Relaxed structures from a DFT study of these cases:
- MoCl5 adsorbed on a full inhibitor layer of (dimethylamino)trimethylsilane (bound by SiMe3(NMe2) + H* → SiC3H9* + C2H7N; 3.9 per nm²) on amorphous Ta2O5 with 4.7 OH per nm²
- the reaction O-[C3H9Si]* + MoCl5 → O-MoCl4* + [C3H9Si]Cl at a full inhibitor layer of (dimethylamino)trimethylsilane (bound by SiMe3(NMe2) + H* → SiC3H9* + C2H7N; 3.9 per nm²) on amorphous Ta2O5 with 4.7 OH per nm²
- the reaction MoCl5 → MoCl4* + Cl* at a full inhibitor layer of (dimethylamino)trimethylsilane (bound by SiMe3(NMe2) + H* → SiC3H9* + C2H7N; 3.9 per nm²) on amorphous Ta2O5 with 4.7 OH per nm²
- the reaction O-H* + MoCl5 → O-MoCl4* + HCl at a full inhibitor layer of (dimethylamino)trimethylsilane (bound by SiMe3(NMe2) + H* → SiC3H9* + C2H7N; 3.9 per nm²) on amorphous Ta2O5 with 4.7 OH per nm²
- MoCl5 adsorbed on a full inhibitor layer of (dimethylamino)trimethylsilane (bound by SiMe3(NMe2) + H* → SiC3H9* + C2H7N; 3.9 per nm²), less one molecule per cell, on amorphous Ta2O5 with 4.7 OH per nm²
- the reaction MoCl5 → MoCl4* + Cl* at a full inhibitor layer of (dimethylamino)trimethylsilane (bound by SiMe3(NMe2) + H* → SiC3H9* + C2H7N; 3.9 per nm²), less one molecule per cell, on amorphous Ta2O5 with 4.7 OH per nm²
- the reaction O-H* + MoCl5 → O-MoCl4* + HCl at a full inhibitor layer of (dimethylamino)trimethylsilane (bound by SiMe3(NMe2) + H* → SiC3H9* + C2H7N; 3.9 per nm²), less one molecule per cell, on amorphous Ta2O5 with 4.7 OH per nm²
- the reaction O-[C3H9Si]* + MoCl5 → O-MoCl4* + [C3H9Si]Cl at a full inhibitor layer of (dimethylamino)trimethylsilane (bound by SiMe3(NMe2) + H* → SiC3H9* + C2H7N; 3.9 per nm²), less one molecule per cell, on amorphous Ta2O5 with 4.7 OH per nm²

They can include metastable forms and reference structures, such as a clean host or a free molecule. Learned potentials proposed many of the starting structures, and made any amorphous part.

A slab (C15Cl5H52MoO66Si5Ta24, net moment 1 μB), relaxed in r2SCAN+rVV10 with the first 49 atoms held:
168
Lattice="11.1278 0 0 -0.443 11.4116 0 0 0 30" pbc="T T F"
H 3.724 9.519 6
H 2.882 7.387 6.176
O 2.842 9.295 6.318
O 2.924 6.495 6.567
H 0.595 9.244 6.573
H 1.854 0.684 7.546
O 0.745 9.534 7.479
H 6.773 5.905 7.679
O 9.882 7.999 7.74
O 7.698 6.181 7.752
O 4.599 10.291 7.785
O 2.536 0.328 8.125
O 4.84 5.154 8.054
Ta 2.679 9.712 8.248
Ta 3.183 6.081 8.387
O 7.596 0.341 8.471
O 9.711 10.951 8.577
H 5.228 4.593 8.747
O 1.61 5.16 8.701
O 10.525 2.332 8.774
O 10.202 5.142 8.752
Ta 9.133 6.652 8.841
O 3.209 7.957 8.753
Ta 5.841 0.005 9.033
O 1.934 2.64 8.963
Ta 10.502 9.309 9.037
O 4.866 1.625 9.154
Ta 9.224 1.087 9.33
Ta 0.371 3.85 9.551
O 7.918 2.576 9.663
O 1.227 9.525 9.707
Ta 3.028 1.444 9.814
O 8.508 8.423 9.819
O 3.427 10.754 9.916
O -0.254 7.551 10.129
O 3.652 5.793 10.381
O 8.093 5.995 10.474
O 5.946 4.169 10.618
O 5.814 10.594 10.649
Ta 7.89 4.029 10.814
O 9.86 3.814 10.904
O 9.649 0.663 11.041
O 5.704 8.032 10.97
O 10.435 9.963 11.014
O 1.763 1.004 11.234
O 3.557 2.826 11.165
O 1.224 3.877 11.188
Ta 7.494 7.897 11.373
O 2.809 8.551 11.393
Ta 4.319 4.604 11.546
Ta 0.81 8.417 11.554
Ta 4.374 9.525 11.613
Ta -0.187 11.4 12.202
O 1.233 6.771 12.429
O 7.712 9.421 12.434
O 3.791 11.239 12.517
O -0.046 2.024 12.591
O 7.997 3.482 12.581
Ta 1.946 2.739 12.72
O 10.204 8.101 12.732
O 0.993 9.977 12.728
O 2.9 4.639 12.935
O 5.356 5.498 12.895
Ta 10.013 3.579 13.004
O 9.913 5.426 12.967
O 7.66 6.819 12.994
O 4.823 9.041 13.363
O 3.609 2.361 13.681
O 9.734 11.103 13.683
O 1.7 0.894 13.761
O 0.767 3.935 13.818
Ta 3.572 0.465 14.097
Ta 1.744 5.842 14.061
Ta 9.63 6.991 14.068
Ta 8.224 10.148 14.135
O 6.797 11.354 14.22
Ta 6.456 5.958 14.326
O 2.926 7.3 14.376
O 9.386 3.268 14.799
O 0.114 6.585 14.939
O 8.576 8.435 14.913
O 2.956 10.168 15.024
O 8.289 5.713 15.163
Ta 4.015 8.599 15.166
O 6.265 4.277 15.275
O 5.552 7.198 15.268
H 0.002 9.871 15.283
O 5.005 0.8 15.456
O 2.384 5.094 15.704
Ta 7.977 3.838 15.948
H 2.052 1.987 16.021
Ta 6.685 0.31 16.084
H 10.783 1.419 16.109
O 5.616 9.709 16.061
O 8.196 10.745 16.163
O 7.461 2.049 16.29
C -0.204 9.673 16.336
H 3.728 2.471 16.403
H 10.731 8.608 16.465
H 10.949 3.807 16.63
H 6.105 9.145 16.675
C 2.699 2.465 16.764
H 0.727 9.886 16.864
O 3.487 8.221 16.962
C 10.621 1.073 17.134
Si 2.162 4.218 17.069
Si 9.592 10.729 17.099
H 7.957 7.526 17.168
C 0.343 4.319 17.443
H 0.016 5.359 17.44
H 9.907 1.745 17.61
H 6.321 6.978 17.574
H 0.443 1.158 17.665
H 2.669 1.864 17.675
O 8.207 4.472 17.702
H 2.066 10.926 17.837
O 6.575 0.14 18.005
H 4.242 5.072 18.023
C 7.315 7.183 17.983
H 1.007 7.359 18.041
H 3.794 11.038 18.147
H 0.042 3.86 18.386
C 3.231 4.927 18.415
Si 3.025 8.712 18.468
C 2.869 10.569 18.483
H 5.278 2.839 18.661
H 2.86 5.895 18.742
H 7.215 7.991 18.712
H 9.337 8.952 18.798
C 9.241 10.039 18.8
Si 7.972 5.674 18.853
C 1.375 7.934 18.893
H 8.369 2.584 19.074
H 10.327 6.473 19.128
H 0.631 8.697 19.128
H 8.245 10.292 19.162
H 3.29 4.27 19.285
H 4.222 1.613 19.358
Si 6.577 0.9 19.477
C 5.177 2.125 19.481
H 5.261 8.735 19.516
H 9.971 10.424 19.519
H 2.658 10.907 19.503
H 4.536 7.128 19.637
H 9.046 1.082 19.716
H 5.75 4.907 19.696
C 4.33 8.197 19.695
C 8.202 1.769 19.778
C 9.56 6.018 19.751
H 1.439 7.265 19.754
C 6.73 5.124 20.12
H 9.974 5.104 20.186
Cl 1.196 1.819 20.291
H 5.143 2.689 20.416
H 9.35 6.709 20.574
H 7.07 4.247 20.672
H 4.006 8.423 20.715
H 8.201 2.19 20.788
H 6.603 5.941 20.837
H 6.59 10.276 20.87
H 4.869 10.672 20.863
C 5.872 11.1 20.871
H 6.438 0.225 21.817
Cl 1.241 10.454 21.883
Mo 0.574 1.035 22.271
Cl 9.359 11.292 22.52
Cl 10.545 2.98 22.732
Cl 1.804 1.344 24.108

A slab (C15Cl5H52MoO66Si5Ta24, net moment 1 μB), relaxed in r2SCAN+rVV10 with the first 49 atoms held:
168
Lattice="11.1278 0 0 -0.443 11.4116 0 0 0 30" pbc="T T F"
H 3.724 9.519 6
H 2.882 7.387 6.176
O 2.842 9.295 6.318
O 2.924 6.495 6.567
H 0.595 9.244 6.573
H 1.854 0.684 7.546
O 0.745 9.534 7.479
H 6.773 5.905 7.679
O 9.882 7.999 7.74
O 7.698 6.181 7.752
O 4.599 10.291 7.785
O 2.536 0.328 8.125
O 4.84 5.154 8.054
Ta 2.679 9.712 8.248
Ta 3.183 6.081 8.387
O 7.596 0.341 8.471
O 9.711 10.951 8.577
H 5.228 4.593 8.747
O 1.61 5.16 8.701
O 10.525 2.332 8.774
O 10.202 5.142 8.752
Ta 9.133 6.652 8.841
O 3.209 7.957 8.753
Ta 5.841 0.005 9.033
O 1.934 2.64 8.963
Ta 10.502 9.309 9.037
O 4.866 1.625 9.154
Ta 9.224 1.087 9.33
Ta 0.371 3.85 9.551
O 7.918 2.576 9.663
O 1.227 9.525 9.707
Ta 3.028 1.444 9.814
O 8.508 8.423 9.819
O 3.427 10.754 9.916
O -0.254 7.551 10.129
O 3.652 5.793 10.381
O 8.093 5.995 10.474
O 5.946 4.169 10.618
O 5.814 10.594 10.649
Ta 7.89 4.029 10.814
O 9.86 3.814 10.904
O 9.649 0.663 11.041
O 5.704 8.032 10.97
O 10.435 9.963 11.014
O 1.763 1.004 11.234
O 3.557 2.826 11.165
O 1.224 3.877 11.188
Ta 7.494 7.897 11.373
O 2.809 8.551 11.393
Ta 4.318 4.603 11.544
Ta 0.809 8.417 11.555
Ta 4.373 9.524 11.613
Ta -0.188 11.401 12.198
O 1.238 6.772 12.43
O 7.713 9.415 12.443
O 3.788 11.234 12.521
O -0.051 2.025 12.59
O 7.993 3.487 12.585
Ta 1.94 2.739 12.719
O 10.208 8.096 12.733
O 0.993 9.977 12.725
O 2.9 4.638 12.932
O 5.359 5.501 12.886
Ta 10.005 3.576 13.015
O 9.918 5.423 12.98
O 7.672 6.821 12.997
O 4.817 9.035 13.364
O 3.598 2.355 13.687
O 9.726 11.106 13.671
O 1.689 0.886 13.759
O 0.761 3.932 13.812
Ta 3.561 0.458 14.099
Ta 1.742 5.838 14.061
Ta 9.635 6.995 14.076
Ta 8.225 10.153 14.143
O 6.776 11.343 14.212
Ta 6.462 5.955 14.315
O 2.921 7.29 14.409
O 9.387 3.275 14.818
O 0.119 6.597 14.95
O 8.607 8.452 14.934
O 2.96 10.158 15.033
O 8.29 5.72 15.172
O 5.563 7.202 15.246
Ta 4.028 8.595 15.169
O 6.263 4.283 15.273
H 0.178 10.456 15.408
O 4.988 0.805 15.461
O 2.372 5.033 15.676
H 1.865 1.963 16.022
Ta 7.968 3.848 15.961
Ta 6.679 0.319 16.069
O 5.626 9.714 16.056
O 8.207 10.805 16.14
H -0.284 8.923 16.159
O 7.431 2.064 16.284
C -0.133 9.987 16.341
H 10.718 1.618 16.406
H 3.58 2.267 16.43
H 6.047 9.18 16.743
C 2.549 2.378 16.767
H 10.942 3.943 16.8
O 3.566 8.195 16.986
H 0.707 10.068 17.032
Si 2.197 4.181 17.061
H 7.706 7.497 17.132
Si 9.55 10.828 17.149
C 10.439 1.201 17.378
C 0.425 4.409 17.579
H 0.166 5.466 17.607
H 6.101 6.913 17.622
H 2.431 1.799 17.685
O 8.16 4.477 17.723
H 2.333 10.905 17.654
H 9.62 1.795 17.778
H 4.453 4.652 17.819
H 0.755 7.818 17.798
O 6.634 0.107 17.994
H 0.166 1.314 18.049
C 7.107 7.15 17.978
C 3.463 4.874 18.229
H 3.368 5.957 18.247
H 3.912 10.901 18.402
H 0.157 3.95 18.533
Si 2.993 8.644 18.465
C 2.901 10.504 18.493
H 5.47 2.879 18.602
H 9.268 8.871 18.621
C 1.325 7.853 18.727
H 7.024 7.968 18.699
C 9.175 9.95 18.751
Si 7.872 5.694 18.851
H 4.278 1.654 19.024
H 10.173 6.639 18.996
H 1.434 6.83 19.089
H 8.172 10.164 19.122
H 3.421 4.489 19.25
C 5.21 2.122 19.344
H 8.398 2.55 19.321
H 2.465 10.877 19.424
Si 6.561 0.853 19.469
H 0.738 8.404 19.467
H 9.894 10.25 19.519
C 9.461 6.172 19.673
H 5.13 8.517 19.733
H 5.712 4.873 19.79
C 4.134 8.085 19.834
H 4.237 7.001 19.88
H 9.01 1.018 19.972
C 8.156 1.697 19.955
H 9.945 5.309 20.133
C 6.705 5.104 20.171
H 5.043 2.626 20.298
H 9.239 6.889 20.47
Cl 1.819 2.098 20.569
H 7.085 4.233 20.706
H 4.73 10.622 20.731
H 3.732 8.417 20.796
C 5.729 11.047 20.826
H 6.594 5.917 20.896
H 6.443 10.221 20.874
H 8.018 2.07 20.974
Cl 1.392 5.739 21.721
H 6.22 0.162 21.783
Cl 10.432 3.373 22.203
Mo 1.605 3.569 22.215
Cl 3.889 3.881 22.353
Cl 1.602 2.968 24.373

A slab (C15Cl5H52MoO66Si5Ta24, net moment 1 μB), relaxed in r2SCAN+rVV10 with the first 49 atoms held:
168
Lattice="11.1278 0 0 -0.443 11.4116 0 0 0 30" pbc="T T F"
H 3.724 9.519 6
H 2.882 7.387 6.176
O 2.842 9.295 6.318
O 2.924 6.495 6.567
H 0.595 9.244 6.573
H 1.854 0.684 7.546
O 0.745 9.534 7.479
H 6.773 5.905 7.679
O 9.882 7.999 7.74
O 7.698 6.181 7.752
O 4.599 10.291 7.785
O 2.536 0.328 8.125
O 4.84 5.154 8.054
Ta 2.679 9.712 8.248
Ta 3.183 6.081 8.387
O 7.596 0.341 8.471
O 9.711 10.951 8.577
H 5.228 4.593 8.747
O 1.61 5.16 8.701
O 10.525 2.332 8.774
O 10.202 5.142 8.752
Ta 9.133 6.652 8.841
O 3.209 7.957 8.753
Ta 5.841 0.005 9.033
O 1.934 2.64 8.963
Ta 10.502 9.309 9.037
O 4.866 1.625 9.154
Ta 9.224 1.087 9.33
Ta 0.371 3.85 9.551
O 7.918 2.576 9.663
O 1.227 9.525 9.707
Ta 3.028 1.444 9.814
O 8.508 8.423 9.819
O 3.427 10.754 9.916
O -0.254 7.551 10.129
O 3.652 5.793 10.381
O 8.093 5.995 10.474
O 5.946 4.169 10.618
O 5.814 10.594 10.649
Ta 7.89 4.029 10.814
O 9.86 3.814 10.904
O 9.649 0.663 11.041
O 5.704 8.032 10.97
O 10.435 9.963 11.014
O 1.763 1.004 11.234
O 3.557 2.826 11.165
O 1.224 3.877 11.188
Ta 7.494 7.897 11.373
O 2.809 8.551 11.393
Ta 4.319 4.604 11.545
Ta 0.809 8.417 11.555
Ta 4.373 9.524 11.613
Ta -0.187 11.401 12.2
O 1.237 6.773 12.436
O 7.713 9.42 12.434
O 3.789 11.238 12.518
O -0.046 2.024 12.59
O 7.997 3.484 12.581
Ta 1.945 2.739 12.721
O 10.207 8.101 12.734
O 0.994 9.978 12.726
O 2.901 4.64 12.936
O 5.357 5.501 12.892
Ta 10.013 3.58 13.004
O 9.915 5.426 12.968
O 7.664 6.82 12.994
O 4.819 9.039 13.364
O 3.607 2.36 13.683
O 9.734 11.104 13.68
O 1.697 0.893 13.76
O 0.766 3.934 13.817
Ta 3.57 0.463 14.098
Ta 1.746 5.84 14.066
Ta 9.632 6.992 14.071
Ta 8.225 10.15 14.134
O 6.797 11.355 14.215
Ta 6.458 5.958 14.322
O 2.925 7.297 14.394
O 9.387 3.269 14.8
O 0.115 6.584 14.944
O 8.582 8.438 14.915
O 2.958 10.167 15.029
O 8.291 5.714 15.163
Ta 4.02 8.601 15.17
O 6.266 4.276 15.27
O 5.555 7.198 15.263
H 0.017 9.916 15.275
O 5.007 0.801 15.452
O 2.381 5.078 15.707
Ta 7.976 3.84 15.947
H 2.04 1.949 16.034
Ta 6.686 0.313 16.079
H 10.805 1.432 16.147
O 5.627 9.709 16.052
O 8.203 10.755 16.155
O 7.461 2.051 16.29
C -0.188 9.701 16.326
H 3.715 2.432 16.421
H 10.762 8.632 16.439
H 10.938 3.807 16.628
H 6.1 9.153 16.685
C 2.683 2.435 16.773
H 0.741 9.92 16.857
O 3.512 8.227 16.973
Si 2.156 4.193 17.066
Si 9.595 10.732 17.098
C 10.611 1.08 17.164
H 7.895 7.523 17.155
C 0.338 4.305 17.445
H 0.016 5.346 17.459
H 9.874 1.742 17.617
H 6.265 6.97 17.585
H 0.412 1.171 17.729
H 2.643 1.851 17.695
O 8.197 4.476 17.702
H 2.047 10.919 17.946
O 6.574 0.138 17.999
H 4.249 4.998 18.037
C 7.263 7.18 17.979
H 1.026 7.327 17.959
H 3.787 11.005 18.187
H 0.036 3.834 18.382
C 3.228 4.889 18.416
Si 3.02 8.68 18.48
C 2.871 10.536 18.55
H 5.238 2.789 18.7
H 2.882 5.873 18.721
H 7.172 7.99 18.707
Si 7.946 5.681 18.846
C 1.359 7.889 18.834
H 9.333 8.93 18.77
C 9.222 10.016 18.781
H 8.368 2.58 19.081
H 10.287 6.516 19.078
H 0.6 8.643 19.051
H 8.212 10.248 19.117
H 3.255 4.244 19.297
H 4.216 1.56 19.448
Si 6.586 0.87 19.485
C 5.172 2.081 19.53
H 9.918 10.406 19.529
H 5.232 8.654 19.584
H 2.713 10.857 19.584
H 9.046 1.075 19.73
H 5.746 4.874 19.704
C 9.538 6.058 19.721
H 4.476 7.061 19.684
H 1.395 7.204 19.684
C 4.286 8.133 19.734
C 8.2 1.763 19.782
C 6.723 5.113 20.123
H 9.975 5.157 20.157
Cl 0.788 1.851 20.504
H 5.169 2.65 20.462
H 9.333 6.757 20.538
H 7.081 4.245 20.677
H 3.938 8.367 20.745
H 8.183 2.178 20.794
H 6.582 5.931 20.837
H 6.692 10.242 20.822
H 4.955 10.569 20.844
C 5.94 11.033 20.852
H 6.495 0.138 21.811
Cl 0.903 9.751 21.906
Mo 1.002 0.531 22.264
Cl 9.874 0.083 22.397
Cl 3.288 0.806 22.369
Cl 0.882 1.361 24.344

A slab (C15Cl5H52MoO66Si5Ta24, net moment 1 μB), relaxed in r2SCAN+rVV10 with the first 49 atoms held:
168
Lattice="11.1278 0 0 -0.443 11.4116 0 0 0 30" pbc="T T F"
H 3.724 9.519 6
H 2.882 7.387 6.176
O 2.842 9.295 6.318
O 2.924 6.495 6.567
H 0.595 9.244 6.573
H 1.854 0.684 7.546
O 0.745 9.534 7.479
H 6.773 5.905 7.679
O 9.882 7.999 7.74
O 7.698 6.181 7.752
O 4.599 10.291 7.785
O 2.536 0.328 8.125
O 4.84 5.154 8.054
Ta 2.679 9.712 8.248
Ta 3.183 6.081 8.387
O 7.596 0.341 8.471
O 9.711 10.951 8.577
H 5.228 4.593 8.747
O 1.61 5.16 8.701
O 10.525 2.332 8.774
O 10.202 5.142 8.752
Ta 9.133 6.652 8.841
O 3.209 7.957 8.753
Ta 5.841 0.005 9.033
O 1.934 2.64 8.963
Ta 10.502 9.309 9.037
O 4.866 1.625 9.154
Ta 9.224 1.087 9.33
Ta 0.371 3.85 9.551
O 7.918 2.576 9.663
O 1.227 9.525 9.707
Ta 3.028 1.444 9.814
O 8.508 8.423 9.819
O 3.427 10.754 9.916
O -0.254 7.551 10.129
O 3.652 5.793 10.381
O 8.093 5.995 10.474
O 5.946 4.169 10.618
O 5.814 10.594 10.649
Ta 7.89 4.029 10.814
O 9.86 3.814 10.904
O 9.649 0.663 11.041
O 5.704 8.032 10.97
O 10.435 9.963 11.014
O 1.763 1.004 11.234
O 3.557 2.826 11.165
O 1.224 3.877 11.188
Ta 7.494 7.897 11.373
O 2.809 8.551 11.393
Ta 4.317 4.609 11.553
Ta 0.79 8.389 11.591
Ta 4.358 9.519 11.556
Ta -0.218 11.4 12.219
O 7.684 9.385 12.491
O 3.77 11.152 12.514
O -0.04 2.029 12.565
O 7.994 3.508 12.58
O 1.308 6.813 12.55
Ta 1.947 2.719 12.712
O 10.217 8.071 12.726
O 0.985 9.976 12.732
O 5.383 5.545 12.83
Ta 10.014 3.587 12.991
O 2.933 4.605 13
O 9.954 5.42 12.999
O 7.727 6.801 12.981
O 4.816 8.966 13.341
O 3.604 2.253 13.636
O 9.647 11.129 13.652
O 1.637 0.876 13.78
O 0.776 3.917 13.815
Ta 3.497 0.373 14.078
Ta 9.624 7.012 14.109
Ta 1.736 5.778 14.179
Ta 8.149 10.192 14.188
Ta 6.528 5.89 14.27
O 6.691 11.324 14.255
O 2.98 7.176 14.615
O 9.367 3.192 14.765
O 0.11 6.594 14.951
O 8.666 8.497 14.967
O 2.952 10.019 14.992
O 6.347 4.181 15.097
O 5.663 7.211 15.131
Ta 4.147 8.554 15.064
O 8.335 5.687 15.171
O 4.897 0.693 15.406
H 0.005 0.538 15.814
H 0.397 2.566 15.816
H -0.14 10.224 15.761
Ta 8.013 3.779 15.937
O 2.155 5.024 15.889
H 4.075 2.852 16.02
O 5.562 9.688 16.106
Ta 6.545 0.322 16.191
O 7.363 2.03 16.246
O 8.007 10.806 16.23
H 1.346 8.895 16.294
C -0.345 11.056 16.431
H 2.849 1.648 16.467
H 6.13 9.12 16.662
C 3.362 2.563 16.788
C 0.472 2.976 16.819
H 10.731 3.603 17.001
H 2.893 10.584 17.05
Si 2.07 3.864 17.074
H -0.124 8.377 17.099
H 0.529 11.206 17.068
H 1.314 7.374 17.172
O 3.994 7.938 17.19
C 0.956 8.401 17.181
Si 9.209 10.911 17.405
H 0.451 2.149 17.527
Cl 4.921 5.087 17.487
H -0.077 5.728 17.546
H 9.676 6.798 17.642
Cl 7.008 7.309 17.64
H 3.924 2.305 17.688
O 8.448 4.247 17.699
H 9.563 1.95 17.774
O 6.209 0.34 18.075
C 2.838 10.561 18.132
C 10.325 6.153 18.236
C 9.418 1.053 18.362
H 9.358 8.574 18.36
H 2.957 0.129 18.478
Mo 4.885 7.178 18.503
H 3.841 10.392 18.511
C 8.962 9.547 18.625
Si 1.631 9.274 18.674
H 8.441 1.109 18.822
H 7.887 9.435 18.768
C 2.08 4.371 18.866
Si 9.239 4.906 19.047
H 10.856 6.772 18.96
H 7.099 3.083 19.063
H 10.148 1.064 19.174
H 3.026 4.755 19.23
H 1.293 5.06 19.156
H 5.364 3.231 19.282
H 1.896 3.434 19.406
H 10.863 3.018 19.481
H 9.375 9.837 19.587
Si 6.087 0.888 19.675
C 6.258 2.731 19.654
Cl 2.52 7.668 19.76
H 0.101 10.893 19.798
Cl 5.526 8.974 19.852
C 10.141 3.609 20.03
H 3.63 1.158 20.131
H 7.802 6.708 20.073
C 0.649 9.995 20.084
C 8.211 5.739 20.346
H 7.571 10.802 20.39
H 9.43 2.938 20.518
Cl 4.892 5.94 20.52
C 4.467 0.612 20.568
H -0.029 9.295 20.569
H 6.4 3.062 20.687
H 7.401 5.118 20.718
H 3.745 10.983 20.719
C 7.415 0.191 20.811
H 10.678 4.144 20.818
H 1.401 10.297 20.819
H 8.092 0.989 21.126
H 8.905 5.898 21.179
H 4.649 1.051 21.555
H 6.491 11.203 21.707

A slab (C12Cl4H43MoO66Si4Ta24, net moment 1 μB), relaxed in r2SCAN+rVV10 with the first 49 atoms held:
154
Lattice="11.1278 0 0 -0.443 11.4116 0 0 0 30" pbc="T T F"
H 3.724 9.519 6
H 2.882 7.387 6.176
O 2.842 9.295 6.318
O 2.924 6.495 6.567
H 0.595 9.244 6.573
H 1.854 0.684 7.546
O 0.745 9.534 7.479
H 6.773 5.905 7.679
O 9.882 7.999 7.74
O 7.698 6.181 7.752
O 4.599 10.291 7.785
O 2.536 0.328 8.125
O 4.84 5.154 8.054
Ta 2.679 9.712 8.248
Ta 3.183 6.081 8.387
O 7.596 0.341 8.471
O 9.711 10.951 8.577
H 5.228 4.593 8.747
O 1.61 5.16 8.701
O 10.525 2.332 8.774
O 10.202 5.142 8.752
Ta 9.133 6.652 8.841
O 3.209 7.957 8.753
Ta 5.841 0.005 9.033
O 1.934 2.64 8.963
Ta 10.502 9.309 9.037
O 4.866 1.625 9.154
Ta 9.224 1.087 9.33
Ta 0.371 3.85 9.551
O 7.918 2.576 9.663
O 1.227 9.525 9.707
Ta 3.028 1.444 9.814
O 8.508 8.423 9.819
O 3.427 10.754 9.916
O -0.254 7.551 10.129
O 3.652 5.793 10.381
O 8.093 5.995 10.474
O 5.946 4.169 10.618
O 5.814 10.594 10.649
Ta 7.89 4.029 10.814
O 9.86 3.814 10.904
O 9.649 0.663 11.041
O 5.704 8.032 10.97
O 10.435 9.963 11.014
O 1.763 1.004 11.234
O 3.557 2.826 11.165
O 1.224 3.877 11.188
Ta 7.494 7.897 11.373
O 2.809 8.551 11.393
Ta 4.325 4.619 11.558
Ta 0.788 8.396 11.577
Ta 4.356 9.529 11.556
Ta -0.219 11.39 12.23
O 1.263 6.772 12.455
O 7.721 9.393 12.464
O -0.036 2.014 12.551
O 8.003 3.491 12.579
O 3.778 11.13 12.563
Ta 1.957 2.703 12.701
O 10.214 8.078 12.75
O 0.982 9.966 12.734
O 2.916 4.592 12.948
O 5.347 5.564 12.877
Ta 10.039 3.574 12.97
O 9.939 5.421 12.979
O 7.674 6.813 12.996
O 4.856 8.945 13.348
O 3.601 2.259 13.65
O 9.657 11.125 13.67
O 1.641 0.86 13.772
O 0.769 3.906 13.794
Ta 3.494 0.38 14.126
Ta 1.726 5.782 14.093
Ta 9.63 6.975 14.097
Ta 8.18 10.131 14.203
Ta 6.471 5.94 14.334
O 6.605 11.117 14.281
O 2.961 7.211 14.425
O 9.427 3.174 14.752
O 8.587 8.428 14.946
O 0.122 6.575 14.956
Ta 4.104 8.553 15.017
O 2.928 10.03 15.007
O 8.303 5.66 15.141
O 6.276 4.238 15.164
O 5.578 7.15 15.355
O 4.878 0.74 15.475
H -0.033 10.339 15.52
O 2.335 4.973 15.685
Ta 7.995 3.725 15.847
H 1.584 2.111 16.011
O 7.349 1.976 16.124
Ta 6.554 0.245 16.161
O 5.398 9.653 16.224
O 8.1 10.804 16.198
H 3.333 1.903 16.344
H 10.558 1.74 16.549
C -0.253 10.021 16.541
H -0.34 8.934 16.564
C 2.39 2.292 16.725
O 3.3 7.866 17.013
Si 2.586 4.117 17.071
H 5.629 9.233 17.085
H 0.621 10.282 17.148
H 5.016 3.776 17.222
H 4.612 5.493 17.309
Si 9.409 10.895 17.279
H 8.497 7.252 17.419
C 10.255 1.284 17.494
H 10.139 6.581 17.457
H 2.155 1.743 17.639
O 8.421 4.19 17.586
C 4.313 4.497 17.644
H 9.407 1.837 17.894
H 0.296 4.238 17.86
O 6.389 0.262 18.051
C 9.256 6.8 18.063
H -0.046 1.393 18.201
C 1.25 4.602 18.252
H 1.166 5.677 18.408
H 4.395 4.467 18.727
Mo 3.224 8.265 18.677
H 4.218 2.049 18.789
H 9.554 7.534 18.81
H 8.328 9.239 18.767
Cl 3.004 10.537 18.765
Si 8.62 5.269 18.881
C 8.884 10.164 18.9
H 6.216 5.884 18.985
Cl 5.565 8.507 18.966
H 7.81 2.673 19.18
H 1.409 4.137 19.228
Cl 0.978 8.203 19.247
H 8.247 10.853 19.449
H 9.763 9.953 19.516
Si 6.226 0.833 19.624
C 6.968 5.512 19.676
C 4.67 1.863 19.762
H 10.225 3.609 19.834
C 7.683 1.938 19.972
H 8.627 1.408 20.095
H 6.602 4.584 20.117
H 4.895 2.831 20.216
C 9.786 4.554 20.15
Cl 3.453 6.598 20.26
H 3.926 1.368 20.386
H 10.603 5.246 20.36
H 7.056 6.247 20.481
H 7.49 2.476 20.904
H 6.634 10.31 20.986
H 4.869 10.369 21.019
C 5.772 10.976 20.987
H 9.243 4.373 21.08
H 6.252 0.151 21.913
